Relaxed structures: amorphous Sb40S36Te24

A learned potential made each cell by melting and quenching, and DFT then relaxed it at 0 K.

A cell of the glass, with its volume free (36 S, 40 Sb and 24 Te atoms), relaxed in r2SCAN+rVV10:
100
Lattice="14.4602 0 0 0 14.4602 0 0 0 14.4602" pbc="T T T"
Te 5.006 13.233 0.073
S 8.877 2.823 0.224
Te 9.292 10.845 0.223
Te 13.245 12.015 1.078
Sb 2.678 8.293 1.178
S 5.678 4.254 1.302
Sb 2.509 13.417 1.44
Sb 8.694 0.567 1.461
Sb 10.181 8.167 1.552
Sb 8.061 4.524 1.819
S 11.108 0.666 2.076
S 3.249 1.17 2.192
Te 6.604 12.53 2.222
Sb 13.932 4.628 2.266
S 13.897 2.191 2.719
S 1.97 4.456 2.676
Te 0.454 8.187 2.945
S 11.007 6.221 3.151
Te 7.637 8.385 3.279
Te 3.832 10.396 3.423
Sb 11.652 13.353 3.748
Sb 1.628 2.103 3.838
S 4.32 6.684 3.795
S 11.323 9.943 3.764
Te 7.871 1.898 3.885
S 9.099 12.492 3.914
Te 0.333 13.562 4.221
Sb 10.594 2.585 4.564
Sb 4.717 12.816 4.666
Sb 8.886 6.126 4.782
Sb 2.063 6.253 4.753
Sb 12.307 7.904 4.863
Sb 9.262 10.196 5.157
Sb 5.354 8.332 5.331
Sb 1.697 10.389 5.324
S 11.15 0.495 5.699
S 4.357 1.111 5.747
Sb 5.232 3.618 5.772
S 6.535 11.917 6.091
Sb 8.456 13.656 6.157
S 10.258 7.573 6.297
S 3.114 4.493 6.513
S 2.514 8.31 6.616
Sb 1.294 0.002 6.72
S 14.246 2.086 6.686
S 9.698 3.604 6.666
S 3.057 11.97 6.717
Te 13.659 5.6 6.873
Te 6.684 6.232 6.881
S 10.212 12.101 7.125
Te 13.087 9.706 7.189
Sb 4.786 0.365 8.073
Sb 0.432 7.826 8.134
Te 6.423 2.769 8.231
Sb 0.956 3.635 8.189
S 8.012 9.661 8.18
Sb 11.469 3.323 8.466
Te 14.056 13.206 8.67
S 7.487 13.391 8.881
S 2.691 1.539 9.005
Sb 8.929 7.208 9.102
S 10.849 1.004 9.368
Sb 5.578 9.534 9.45
Sb 1.61 10.99 9.395
Sb 9.143 11.494 9.352
S 14.01 2.87 10.296
Te 9.799 4.56 10.416
Te 2.913 5.658 10.389
S 2.988 12.738 10.443
Sb 7.776 0.854 10.463
Sb 1.291 0.099 10.598
Te 6.517 7.106 10.69
Sb 4.596 2.92 10.822
Te 10.662 8.777 10.808
S 3.268 9.246 10.784
S 13.578 6.449 10.889
S 5.438 0.475 11.187
S 14.316 10.67 11.171
S 6.644 10.947 11.219
Sb 11.26 1.378 11.764
Sb 0.45 4.597 11.867
S 6.6 3.79 12.134
S 12.908 13.99 12.075
Sb 0.722 8.65 12.292
Sb 11.512 6.395 12.384
Sb 7.879 9.036 12.632
Te 9.171 13.995 12.572
Sb 4.111 10.733 12.739
Sb 3.958 5.715 13.066
Sb 11.808 10.873 13.342
Te 3.156 2.936 13.463
S 1.55 14.139 13.713
Sb 5.974 2.436 14.101
Te 12.815 4.062 14.139
Te 8.771 6.431 14.137
S 1.909 10.164 14.119
S 1.831 6.417 14.171
Te 12.872 8.339 14.273
Te 5.53 8.82 14.315
Sb 13.673 0.138 14.362

A cell of the glass, with its volume free (36 S, 40 Sb and 24 Te atoms), relaxed in r2SCAN+rVV10:
100
Lattice="14.6437 0 0 0 14.6437 0 0 0 14.6437" pbc="T T T"
Sb 0.151 9.795 0.256
S 7.717 1.046 0.419
Te 10.024 12.949 0.484
Sb 7.315 6.55 0.779
S 1.586 11.967 1.012
Sb 0.24 4.634 1.062
Te 5.085 9.947 1.054
Sb 11.505 6.812 1.189
Sb 3.299 7.669 1.187
S 13.951 0.417 1.416
Sb 1.751 0.583 1.659
Sb 7.108 13.647 1.714
Te 11.458 9.538 1.985
S 13.71 6.577 2.207
Sb 13.607 12.845 2.485
Sb 9.786 3.655 2.626
Sb 2.979 11.513 3.011
S 7.369 3.746 3.099
S 10.11 6.062 3.129
S 4.367 6.546 3.093
S 1.745 2.201 3.522
S 1.994 9.145 3.516
Te 4.738 14.3 3.455
S 7.434 11.167 3.607
Te 8.494 0.072 3.948
S 11.943 14.095 3.91
Sb 13.999 2.657 4.027
Sb 9.803 12.182 4.239
Sb 7.951 8.881 4.45
Te 0.967 13.077 4.462
Sb 0.851 6.443 4.762
Sb 3.982 8.356 4.782
S 10.257 9.435 5.175
Te 4.465 3.473 5.347
Te 10.761 3.845 5.35
Sb 7.363 3.445 5.55
Sb 6.293 13.026 5.558
Sb 13.345 0.303 5.773
Te 13.488 8.103 5.891
Te 0.22 4.123 6.282
Te 3.776 11.678 6.287
S 7.226 5.774 6.356
S 2.614 7.122 6.386
Sb 0.474 10.397 6.533
S 9.31 12.507 6.643
Sb 3.543 1.118 6.682
S 7.191 9.363 6.721
Te 11.034 1.591 6.945
S 10.429 6.825 7.191
S 5.885 0.391 7.335
Sb 9.453 10.14 7.429
Te 12.776 11.804 7.353
Sb 4.408 4.467 8.195
Sb 8.885 5.189 8.22
S 0.544 0.318 8.52
Sb 12.47 6.4 8.479
S 3.043 2.461 8.677
Te 4.857 8.104 8.779
S 1.312 10.379 8.881
Sb 3.866 10.788 9.006
S 6.617 11.873 8.972
S 6.473 3.412 9.117
Sb 13.691 2.257 9.302
Sb 14.092 13.057 9.643
S 12.036 8.502 9.677
Sb 6.153 14.172 9.811
Te 0.896 6.729 9.966
Te 7.958 7.058 10.185
Te 12.004 0.242 10.381
Te 11.289 4.386 10.437
S 3.845 13.709 10.392
Sb 14.144 9.092 10.846
S 3.752 4.807 10.877
Te 10.259 11.905 10.955
Sb 3.476 7.314 11.174
Sb 7.308 10.726 11.186
S 0.497 2.837 11.32
Sb 6.195 4.43 11.406
S 4.9 9.964 11.784
Sb 3.146 0.829 12.074
S 6.004 2.046 12.123
Sb 9.917 6.572 12.186
Sb 13.975 5.193 12.308
S 1.148 14.031 12.388
S 6.864 12.725 12.578
Sb 9.101 13.858 12.569
S 1.918 9.435 13.14
Sb 14.321 1.27 13.156
Te 13.001 7.962 13.221
Sb 3.621 11.207 13.533
Te 13.412 11.786 13.464
Te 8.215 8.61 13.716
S 1.304 5.772 13.771
Sb 10.919 10.441 13.923
Te 8.764 4.573 13.952
Te 4.885 5.933 14.142
S 4.305 14.549 14.13
S 1.613 2.276 14.405
S 12.934 3.967 14.366
Sb 5.532 2.015 14.541

A cell of the glass, with its volume free (36 S, 40 Sb and 24 Te atoms), relaxed in r2SCAN+rVV10:
100
Lattice="14.5897 0 0 0 14.5897 0 0 0 14.5897" pbc="T T T"
Sb 4.094 7.809 0.044
Sb 3.535 12.66 0.028
Te 0.839 10.147 0.448
S 8.734 14.067 0.438
Te 7.771 7.98 0.598
Sb 11.021 0.846 0.717
S 3.474 0.465 0.816
Te 9.825 3.958 0.885
S 12.054 8.342 0.872
S 12.194 13.164 0.877
S 0.539 6.134 0.996
Te 13.926 1.825 1.396
Sb 7.241 4.554 1.795
Sb 10.652 10.984 1.958
S 4.046 4.993 2.061
Te 6.166 11.451 2.094
Sb 14.048 8.423 2.299
Sb 10.534 7.027 2.444
Sb 7.79 13.767 2.625
S 6.429 2.394 2.791
Sb 2.262 6.52 2.845
S 2.073 12.554 2.833
S 10.418 1.236 3.181
Sb 3.019 10.345 3.448
Sb 3.489 3.001 3.491
Sb 11.884 3.336 3.477
S 9.702 9.14 3.494
Te 13.002 10.96 3.625
S 9.553 12.428 3.723
Sb 3.992 13.643 4.034
Te 1.152 4.426 4.34
Te 8.066 5.828 4.259
Sb 6.944 8.487 4.27
Te 12.582 6.679 4.519
Te 13.824 1.625 4.735
Sb 11.769 14.16 4.701
S 1.231 9.621 5.024
Sb 7.194 2.502 5.247
Te 4.476 7.349 5.157
S 4.335 11.499 5.268
S 2.447 0.245 5.552
Sb 11.67 9.255 5.602
S 10.652 3.742 5.736
Te 4.725 3.669 5.966
Te 6.425 14.516 6.285
S 10.19 0.434 6.377
S 7.922 8.641 6.559
Sb 2.856 8.987 6.81
Sb 7.604 11.074 6.834
S 13.412 13.348 6.94
Sb 12.734 4.002 6.952
S 13.417 9.337 7.433
Te 10.35 11.424 7.406
Sb 3.957 0.69 7.459
Te 1.93 6.352 7.452
S 8.261 3.163 8.064
Sb 7.081 5.413 8.147
Sb 14.395 11.489 8.201
Sb 0.205 1.298 8.253
Sb 11.122 14.059 8.416
S 12.003 5.774 8.597
S 12.505 2.159 8.681
Te 3.502 12.766 8.748
S 5.302 7.879 8.83
S 1.34 3.342 9.206
S 7.22 11.231 9.246
S 8.747 14.567 9.41
S 8.781 6.459 9.622
Sb 14.43 7.153 9.598
Sb 6.717 2.153 9.717
S 5.628 4.451 9.874
Sb 3.409 6.619 9.958
Sb 10.355 4.657 10.12
Sb 11.074 9.8 10.094
S 12.929 11.428 10.245
S 0.068 14.355 10.158
Sb 5.532 9.816 10.345
Te 1.923 8.956 10.673
Sb 2.484 14.374 10.847
Sb 14.507 4.421 10.907
S 7.55 8.978 11.593
Sb 8.923 14.359 11.847
Te 12.725 8.11 11.888
S 11.333 0.37 12.213
Te 8.103 2.577 12.17
S 1.859 4.991 12.324
Te 10.084 11.23 12.401
S 4.113 2.499 12.536
Te 11.199 5.912 12.596
Te 1.573 12.361 12.556
Te 5.555 13.348 12.593
Sb 7.389 6.73 12.662
S 4.93 6.411 12.794
Sb 12.421 12.83 12.953
Te 14.423 1.786 13.194
S 4.581 9.951 13.518
Sb 1.297 7.634 13.646
Sb 2.185 3.11 13.991
Sb 5.492 1.226 14.115
Sb 6.958 10.565 14.067

A cell of the glass, with its volume free (36 S, 40 Sb and 24 Te atoms), relaxed in r2SCAN+rVV10:
100
Lattice="14.5935 0 0 0 14.5935 0 0 0 14.5935" pbc="T T T"
S 11.74 0.271 0.143
Te 8.67 12.492 0.212
S 0.048 6.984 0.267
Sb 6.149 5.289 0.401
Sb 13.956 13.651 0.54
Sb 6.831 1.363 0.635
Sb 13.895 9.366 0.609
Sb 2.957 7.818 1.104
S 4.89 9.368 1.385
S 0.677 3.642 1.526
S 12.53 11.855 1.51
Te 2.065 12.113 1.547
Te 9.341 1.994 1.818
Sb 10.619 13.611 1.912
S 12.02 8.419 1.967
Sb 13.19 6.208 2.124
Te 5.328 3.204 2.167
Sb 6.518 7.857 2.516
Te 8.163 10.862 2.491
Sb 5.651 12.251 2.456
Te 9.119 5.593 2.93
Te 1.164 9.739 2.924
Sb 2.274 14.506 3.16
S 4.713 6.386 3.45
Te 14.064 0.215 3.578
Sb 13.946 3.046 3.563
S 0.448 6.88 3.697
S 6.166 14.375 3.659
Sb 8.359 3.153 4.202
Sb 4.485 10.91 4.773
Te 1.826 3.255 4.989
S 12.005 5.861 5.014
Te 7.108 9.082 5.025
Sb 13.445 11.628 5.061
Sb 9.85 7.149 5.179
S 11.542 10.032 5.178
Te 10.833 2.379 5.353
Te 2.541 13.06 5.529
Sb 9.058 12.591 5.659
Sb 13.762 7.411 5.794
Sb 5.208 6.596 5.918
Te 4.905 3.737 6.08
Sb 5.759 14.372 6.133
Te 11.751 13.603 6.226
S 5.963 11.939 6.446
Te 2.803 8.069 6.641
S 8.191 0.041 6.705
Sb 1.051 1.249 6.865
Te 8.583 5.412 7.129
S 14.372 5.561 7.288
Te 0.051 10.43 7.44
Sb 11.28 4.018 7.638
S 8.908 11.077 7.628
Sb 11.438 10.543 7.669
S 13.705 2.445 8.071
S 2.931 1.522 8.426
Sb 1.822 6.167 8.476
Sb 8.631 7.797 8.778
Te 11.446 7.924 8.824
Sb 4.259 3.748 8.86
S 10.191 2.3 9.07
Sb 12.566 0.518 9.212
Te 6.734 2.419 9.182
S 0.254 14.018 9.283
Te 5.358 6.86 9.39
S 6.553 13.247 9.59
Sb 9.041 13.151 9.653
Sb 14.451 11.714 10.008
S 11.99 12.039 10.224
S 12.086 4.896 10.53
Te 0.65 7.78 10.478
S 3.491 13.846 10.625
S 3.179 10.598 10.656
Sb 6.481 10.824 10.861
Sb 7.599 6.272 11.017
S 8.908 11.099 11.085
Sb 2.027 1.191 11.216
Sb 6.218 0.585 11.308
Sb 10.78 2.932 11.443
S 12.732 1.394 11.54
S 3.917 2.791 11.669
Sb 3.143 8.365 11.766
Te 8.997 0.256 12.097
Sb 3.34 12.236 12.502
S 0.821 3.978 12.682
Sb 12.487 6.043 12.666
Sb 11.717 12.007 12.742
Te 7.165 8.488 12.767
S 11.818 9.49 12.786
S 5.766 11.97 12.94
S 14.139 12.375 12.944
Te 7.231 3.326 13.213
S 10.085 6.441 13.354
S 2.153 0.74 13.792
Sb 2.872 3.171 13.914
S 4.065 6.014 13.948
S 2.196 9.368 13.851
S 12.039 4.077 14.134
Sb 9.87 8.735 14.129
Sb 14.032 2.614 14.162

A cell of the glass, with its volume free (36 S, 40 Sb and 24 Te atoms), relaxed in r2SCAN+rVV10:
100
Lattice="14.5049 0 0 0 14.5049 0 0 0 14.5049" pbc="T T T"
Sb 10.735 2.335 0.183
Te 7.329 9.84 0.155
S 8.597 1.131 0.597
Te 12.857 0.462 0.706
Sb 3.205 2.462 1.387
Sb 9.078 6.981 1.612
Sb 8.534 13.305 1.586
S 1.746 7.686 1.722
Sb 14.419 5.769 1.808
Sb 0.129 10.12 2.198
S 12.588 3.811 2.427
Te 12.297 7.543 2.512
Sb 14.291 2.088 2.556
Te 6.348 7.171 2.572
Sb 6.266 4.286 2.674
Te 2.442 11.686 2.74
Te 6.194 0.827 2.936
S 3.814 4.561 2.858
S 9.74 10.141 2.925
S 9.418 4.889 2.958
S 13.05 11.738 3.317
S 9.941 13.842 3.508
Te 5.955 11.714 3.871
Sb 2.505 7.431 4.002
S 2.914 0.371 4.378
Sb 11.298 5.54 4.432
Sb 8.666 1.247 4.464
Sb 11.728 10.034 4.46
Te 13.141 0.623 4.635
Te 0.736 5.171 4.587
Sb 8.232 9.874 4.886
S 0.801 9.021 4.986
S 6.384 3.788 5.148
Sb 1.527 13.026 5.081
Sb 5.31 14.155 5.37
Sb 4.42 9.924 5.534
Sb 3.931 3.876 5.618
Te 9.829 7.515 5.981
Sb 6.761 6.5 6.081
S 7.731 0.166 6.403
S 4.129 6.2 6.426
Te 10.013 11.679 6.362
Sb 13.28 2.303 6.869
Te 10.578 3.275 6.921
Te 13.81 6.083 7.238
Te 3.291 11.844 7.183
S 13.273 10.322 7.325
Sb 0.58 8.63 7.403
Te 6.297 9.075 7.496
S 1.575 0.756 7.811
S 12.371 0.262 7.945
S 7.349 5.048 8.054
Sb 11.041 9.786 8.321
Te 4.532 2.987 8.484
Sb 14.473 13.583 8.559
Sb 9.575 5.84 8.815
Sb 1.719 2.957 9.085
Sb 5.998 13.78 9.143
Sb 4.788 5.837 9.426
Sb 9.687 13.327 9.568
S 7.587 11.976 9.688
Sb 10.889 2.385 9.839
Te 12.664 6.966 9.875
S 11.234 11.459 10.141
S 13.215 3.104 10.18
S 2.493 5.781 10.436
Te 7.255 1.365 10.611
Te 8.528 7.971 10.564
S 1.024 9.938 10.678
S 9.554 4.275 10.772
S 4.207 13.104 10.798
S 4.992 8.37 10.946
S 2.356 1.832 11.145
Te 13.799 13.714 11.305
S 6.033 4.84 11.438
Sb 13.987 5.195 11.792
Sb 13.519 9.202 12.021
Sb 2.771 7.914 12.16
S 10.834 1.307 12.347
Sb 1.666 11.861 12.259
Sb 8.982 14.168 12.302
Sb 4.688 0.36 12.544
Sb 10.488 6.469 12.507
Sb 6.404 7.083 12.582
Sb 5.742 11.177 12.647
Sb 0.383 1.539 12.691
Sb 3.691 4.29 12.751
Sb 9.496 10.292 12.909
S 0.059 7.407 13.306
S 12.302 4.813 13.485
S 4.016 6.47 13.91
S 11.006 8.623 13.891
Te 3.473 10.229 14.049
S 5.964 13.28 13.971
S 8.733 5.558 14.065
Te 14.035 11.343 14.077
Te 2.204 14.365 14.187
S 5.143 2.979 14.418
Te 10.718 12.396 14.45
S 1.617 3.724 14.502

A cell of the glass, with its volume free (36 S, 40 Sb and 24 Te atoms), relaxed in r2SCAN+rVV10:
100
Lattice="14.598 0 0 0 14.598 0 0 0 14.598" pbc="T T T"
Te 11.246 10.826 0.036
Sb 12.793 4.487 0.159
Sb 2.489 5.988 0.18
Sb 7.095 7.318 0.166
Sb 3.461 9.49 0.303
S 7.174 11.566 0.341
Te 12.435 0.243 0.382
Sb 9.281 12.921 0.416
S 0.529 11.788 0.79
Sb 5.36 14.266 0.847
Sb 0.731 1.043 0.929
S 12.213 6.674 1.198
Te 3.682 1.978 1.308
S 8.889 8.543 1.322
S 1.851 8.012 1.518
S 7.449 0.686 1.735
Sb 12.888 12.371 1.68
Te 10.716 3.204 1.832
Te 0.277 3.683 1.912
Te 7.214 4.964 1.851
S 5.465 8.628 1.88
Sb 7.402 10.181 2.419
Sb 10.384 5.919 2.757
S 9.651 12.446 2.871
S 2.947 11.069 3.171
S 0.785 0.215 3.263
S 13.668 9.183 3.431
Sb 14.222 6.768 3.48
Sb 5.498 2.785 3.742
Te 4.093 5.302 3.706
Sb 3.185 14.454 3.854
Sb 8.538 14.386 4.007
Sb 3.168 8.972 4.361
S 10.029 9.04 4.748
Sb 0.891 11.772 4.732
S 6.499 13.167 4.661
S 7.451 6.84 4.827
Te 12.157 5.58 5.024
Sb 11.782 12.326 5.106
S 3.837 1.744 5.314
S 7.476 2.761 5.343
Sb 1.983 4.385 5.345
Te 12.037 1.195 5.386
S 5.317 9.711 5.441
S 1.077 6.698 5.511
Sb 12.342 9.357 5.555
S 2.203 13.504 5.93
Sb 7.668 11.475 6.1
S 1.627 9.876 6.205
Sb 9.385 7.218 6.312
S 9.654 13.013 6.338
Sb 5.931 7.597 6.673
Te 13.598 12.168 7.243
Sb 13.724 0.469 7.474
Te 3.728 4.887 7.488
Sb 3.673 11.161 7.514
Sb 6.53 2.656 7.582
S 7.887 8.638 7.847
Sb 10.665 2.405 8.118
S 8.161 0.885 8.419
S 12.968 3.443 8.376
Te 8.159 4.804 8.441
Te 6.339 12.482 8.502
S 11.546 0.074 8.741
Te 11.282 8.641 8.738
S 4.048 9.047 8.779
Te 0.094 6.411 9.024
Te 1.838 12.186 9.542
Sb 2.209 3.702 9.626
Sb 10.082 11.053 9.77
Sb 6.084 9.924 10.004
Sb 13.81 8.881 10.113
S 4.049 2.027 10.182
Sb 12.869 4.8 10.397
Sb 5.4 5 10.518
Sb 8.722 7.074 10.667
Te 0.202 0.661 10.786
Sb 8.149 1.605 10.791
S 10.377 2.65 10.759
Te 12.473 11.883 10.985
S 3.036 5.457 11.133
Sb 4.051 13 11.143
S 6.305 7.235 11.207
Sb 11.839 0.074 11.303
Te 8.94 13.622 11.645
Te 8.845 9.697 11.951
S 4.934 10.883 11.994
Te 0.027 3.073 12.096
S 12.52 8.116 12.059
Te 1.504 9.71 12.35
Sb 3.866 1.969 12.712
Sb 0.546 12.347 12.986
S 5.758 0.358 13.073
Te 5.603 4.176 13.229
Te 9.493 5.884 13.317
S 2.81 13.329 13.281
S 0.371 6.228 13.428
S 3.992 7.51 13.523
Sb 14.075 8.499 13.955
Sb 8.419 3.429 14.396
